Relaxed surfaces of Mg2Ni3P (R-3m)

Miller indices refer to the conventional cell with roughly a = 4.9 Å, c = 10.8 Å. A slab's termination, or an adsorbate's site, needn't be the most stable one. Unless it was free, the lattice is the bulk crystal's, which may come from another functional.

A (01-12) slab (12 Mg, 18 Ni and 6 P atoms), relaxed in r2SCAN:
36
Lattice="4.5832 0 0 0 9.8609 0 0 0 24.3593" pbc="T T F"
Ni 0.287 7.385 7.256
P 2.66 7.382 7.329
Mg 3.929 4.961 7.923
Mg 3.929 9.813 7.921
Ni 1.673 6.121 8.85
Ni 1.679 8.654 8.844
Ni 1.611 1.271 8.966
Ni 1.6 3.663 8.984
Mg 3.975 2.46 9.512
Mg 4.076 7.392 9.687
Ni 3.025 0.013 10.482
Ni 3.026 4.918 10.488
P 0.708 9.837 10.518
P 0.701 4.951 10.553
Mg 1.928 2.464 11.342
Mg 1.944 7.394 11.362
Ni 4.338 1.224 12.172
Ni 4.338 3.698 12.18
Ni 4.339 6.171 12.188
Ni 4.338 8.628 12.18
Mg 2.15 0.001 12.997
Mg 2.166 4.931 13.017
P 3.393 2.444 13.806
P 3.385 7.42 13.842
Ni 1.068 2.477 13.871
Ni 1.069 7.383 13.878
Mg 0.018 0.003 14.672
Mg 0.119 4.935 14.847
Ni 2.494 3.733 15.375
Ni 2.483 6.124 15.393
Ni 2.421 1.274 15.51
Ni 2.415 8.603 15.516
Mg 0.165 2.434 16.436
Mg 0.165 7.443 16.438
P 1.433 0.014 17.03
Ni 3.807 0.011 17.103

A (01-12) slab with S added as an adsorbate (24 Mg, 36 Ni, 12 P and 1 S atoms), relaxed in r2SCAN with the first 40 atoms held:
73
Lattice="9.1663 0 0 0 9.8609 0 0 0 24.3593" pbc="T T F"
Ni 0.287 7.385 6.006
Ni 4.87 7.385 6.006
P 2.66 7.382 6.079
P 7.244 7.382 6.079
Mg 3.929 4.961 6.673
Mg 8.512 4.961 6.673
Mg 3.929 9.813 6.671
Mg 8.512 9.813 6.671
Ni 1.673 6.121 7.6
Ni 6.256 6.121 7.6
Ni 1.679 8.654 7.594
Ni 6.262 8.654 7.594
Ni 1.611 1.271 7.716
Ni 6.194 1.271 7.716
Ni 1.6 3.663 7.734
Ni 6.183 3.663 7.734
Mg 3.975 2.46 8.262
Mg 8.558 2.46 8.262
Mg 4.076 7.392 8.437
Mg 8.659 7.392 8.437
Ni 3.025 0.013 9.232
Ni 7.608 0.013 9.232
Ni 3.026 4.918 9.238
Ni 7.609 4.918 9.238
P 0.701 4.951 9.303
P 5.284 4.951 9.303
P 0.708 9.837 9.268
P 5.292 9.837 9.268
Mg 1.928 2.464 10.092
Mg 6.511 2.464 10.092
Mg 1.944 7.394 10.112
Mg 6.527 7.394 10.112
Ni 4.338 1.224 10.922
Ni 8.921 1.224 10.922
Ni 4.338 3.698 10.93
Ni 8.922 3.698 10.93
Ni 4.339 6.171 10.938
Ni 8.923 6.171 10.938
Ni 4.338 8.628 10.93
Ni 8.922 8.628 10.93
Mg 2.137 0 11.747
Mg 2.186 4.933 11.746
Mg 6.739 4.933 11.769
Mg 6.732 9.86 11.751
P 3.379 2.423 12.536
P 7.971 2.439 12.567
Ni 1.058 2.479 12.631
Ni 5.653 2.496 12.626
Ni 1.056 7.377 12.639
P 3.371 7.442 12.572
Ni 5.651 7.366 12.632
P 7.963 7.428 12.6
Mg 0.011 -0.001 13.442
Mg 4.579 0.001 13.422
Mg 0.127 4.933 13.481
Mg 4.701 4.936 13.579
Ni 2.508 3.736 14.09
Ni 2.5 6.119 14.109
Ni 7.018 3.692 14.196
Ni 7.01 6.165 14.21
Ni 2.391 1.281 14.271
Ni 6.987 1.256 14.252
Ni 2.387 8.593 14.281
Ni 6.982 8.616 14.262
Mg 4.713 2.423 15.184
Mg 0.155 2.507 15.228
Mg 0.148 7.364 15.226
Mg 4.714 7.452 15.186
S 8.089 4.923 15.685
P 1.409 0.014 15.786
P 5.993 0.012 15.785
Ni 3.784 0.011 15.855
Ni 8.377 0.01 15.854
